Relaxed surfaces of S2Mo5N4Si2Te6 (P3)

Miller indices refer to the conventional cell with roughly a = 6.0 Å, c = 24.9 Å. A slab's termination, or an adsorbate's site, needn't be the most stable one. Unless it was free, the lattice is the bulk crystal's, which may come from another functional.

A (0001) slab (10 Mo, 8 N, 4 S, 4 Si and 12 Te atoms), relaxed in r2SCAN with the first 20 atoms held:
38
Lattice="6.0183 0 0 -3.0092 5.212 0 0 0 34.8413" pbc="T T F"
S 0 0 14.956
S 3.012 0 14.958
S -1.506 2.608 14.958
S 1.503 2.604 14.958
Mo -0.001 1.737 16.57
Mo 3.009 1.737 16.571
Mo -1.504 4.344 16.57
Mo 1.505 4.342 16.57
N 0 0 17.775
N 3.01 0 17.776
N -1.505 2.607 17.776
N 1.504 2.605 17.776
Si 0 0 19.516
Si 3.01 0 19.517
Si -1.505 2.607 19.517
Si 1.504 2.605 19.517
N 1.505 0.867 19.969
N 4.515 0.87 19.969
N 0 3.475 19.971
N 3.007 3.475 19.969
Te 2.006 0 7.295
Te -1.003 1.737 7.295
Te 2.006 3.475 7.295
Mo 4.012 0 9.118
Mo 1.003 1.738 9.118
Mo -2.006 3.474 9.118
Te 2.005 0 10.942
Te -1.002 1.736 10.942
Te 2.007 3.476 10.942
Te 1.003 1.738 23.901
Te -2.005 3.475 23.901
Te 1.002 5.211 23.901
Mo 2.006 0 25.724
Mo -1.003 1.737 25.724
Mo 2.006 3.475 25.724
Te 4.012 0 27.547
Te 1.003 1.738 27.547
Te -2.006 3.475 27.547

A (0001) slab (10 Mo, 8 N, 4 S, 4 Si and 12 Te atoms), relaxed in r2SCAN with the first 13 atoms held:
38
Lattice="6.0183 0 0 -3.0092 5.212 0 0 0 34.7271" pbc="T T F"
Te 2.006 0 14.756
Te -1.003 1.737 14.756
Te 2.006 3.475 14.756
Mo 4.012 0 16.579
Mo 1.003 1.738 16.579
Mo -2.006 3.474 16.579
Te 2.005 0 18.401
Te -1.002 1.736 18.401
Te 2.007 3.476 18.401
S 0 0 22.422
S 3.012 0 22.424
S -1.506 2.608 22.424
S 1.503 2.604 22.424
Te 4.012 0 7.271
Te 1.003 1.737 7.271
Te -2.006 3.475 7.271
Mo 2.006 0 9.093
Mo -1.003 1.737 9.093
Mo 2.006 3.475 9.093
Te 4.012 0 10.918
Te 1.003 1.737 10.918
Te -2.006 3.475 10.918
Mo -0.001 1.737 24.037
Mo 3.009 1.737 24.037
Mo -1.504 4.344 24.037
Mo 1.505 4.342 24.037
N 0 0 25.242
N 3.01 0 25.242
N -1.505 2.607 25.242
N 1.504 2.605 25.242
Si 0 0 26.982
Si 3.009 0 26.982
Si -1.505 2.606 26.982
Si 1.504 2.606 26.982
N 1.505 0.869 27.437
N 4.514 0.869 27.437
N 0 3.475 27.437
N 3.009 3.475 27.437
